Relaxed surfaces of YZr3N4 (Pm-3m)

Miller indices refer to the conventional cell with roughly a = 4.7 Å. A slab's termination, or an adsorbate's site, needn't be the most stable one. Unless it was free, the lattice is the bulk crystal's, which may come from another functional.

A (100) slab (12 N, 3 Y and 9 Zr atoms), relaxed in r2SCAN with the first 8 atoms held:
24
Lattice="4.6527 0 0 0 4.6527 0 0 0 26.9316" pbc="T T F"
Y 0 0 12.303
N 2.326 0 12.303
N 0 2.326 12.303
Zr 2.326 2.326 12.303
N 0 0 14.629
Zr 2.326 0 14.629
Zr 0 2.326 14.629
N 2.326 2.326 14.629
Y 0 0 7.539
N 2.326 0 7.706
N 0 2.326 7.706
Zr 2.326 2.326 7.873
N 0 0 9.9
Zr 2.326 0 9.99
Zr 0 2.326 9.99
N 2.326 2.326 10.002
Y 0 0 16.929
N 2.326 0 16.987
N 0 2.326 16.987
Zr 2.326 2.326 16.95
Zr 2.326 0 19.147
Zr 0 2.326 19.147
N 0 0 19.339
N 2.326 2.326 19.298

A (310) slab (28 N, 7 Y and 21 Zr atoms), relaxed in r2SCAN with the first 20 atoms held:
56
Lattice="4.6527 0 0 0 14.713 0 0 0 25.5991" pbc="T T F"
Y 0 1.471 11.328
N 2.326 1.471 11.328
Zr 0 8.828 11.328
N 2.326 8.828 11.328
N 0 6.621 12.064
Zr 2.326 6.621 12.064
N 0 13.977 12.064
Zr 2.326 13.977 12.064
Zr 0 4.414 12.8
N 2.326 4.414 12.8
Y 0 11.77 12.8
N 2.326 11.77 12.8
N 0 2.207 13.535
Zr 2.326 2.207 13.535
N 0 9.563 13.535
Zr 2.326 9.563 13.535
Zr 0 0 14.271
N 2.326 0 14.271
Y 0 7.356 14.271
N 2.326 7.356 14.271
N 0 12.446 7.729
Zr 2.326 12.402 7.872
Y 0 10.239 8.28
N 2.326 10.353 8.415
Zr 0 2.747 8.541
N 2.326 2.802 8.455
N 0 0.775 9.083
Zr 2.326 0.791 9.242
N 0 8.132 9.178
Zr 2.326 8.176 9.311
Zr 0 13.298 9.734
Y 0 5.943 9.773
N 2.326 5.954 9.946
N 2.326 13.22 9.868
N 0 3.696 10.532
Zr 2.326 3.761 10.473
N 0 11.02 10.527
Zr 2.326 11.042 10.612
N 0 5.116 14.99
Zr 2.326 5.13 15.002
Zr 2.326 12.389 15.13
N 0 12.496 15.101
Zr 0 10.166 15.69
N 2.326 10.228 15.69
N 2.326 2.959 15.783
Y 0 2.878 15.885
Zr 2.326 0.646 16.326
Zr 2.326 8.053 16.346
N 0 0.597 16.418
N 0 8.164 16.553
Zr 0 5.922 17.039
N 2.326 13.402 17.036
N 2.326 5.957 17.197
Y 0 13.257 17.281
Zr 2.326 3.986 17.808
N 0 4.012 17.984

A (110) slab (16 N, 4 Y and 12 Zr atoms), relaxed in r2SCAN:
32
Lattice="4.6527 0 0 0 6.5798 0 0 0 28.4597" pbc="T T F"
N 0 1.5 7.766
Zr 2.326 1.526 7.936
Y 0 3.343 9.168
N 2.326 0.048 9.344
N 2.326 3.149 9.273
Zr 0 0.138 9.424
N 0 1.722 10.921
N 0 4.898 10.927
Zr 2.326 4.954 10.857
Zr 2.326 1.666 11.027
Y 0 0.002 12.584
N 2.326 0.001 12.613
Zr 0 3.31 12.558
N 2.326 3.336 12.58
N 0 1.649 14.247
Zr 2.326 1.656 14.24
N 0 4.939 14.212
Zr 2.326 4.945 14.219
N 2.326 3.291 15.847
Zr 0 0.02 15.902
N 2.326 0.046 15.88
Y 0 3.292 15.876
Zr 2.326 4.955 17.432
N 0 1.608 17.533
N 0 5.012 17.539
Zr 2.326 1.664 17.603
Zr 0 3.428 19.036
N 2.326 3.338 19.116
N 2.326 6.439 19.187
Y 0 0.053 19.291
Zr 2.326 4.816 20.524
N 0 4.79 20.693
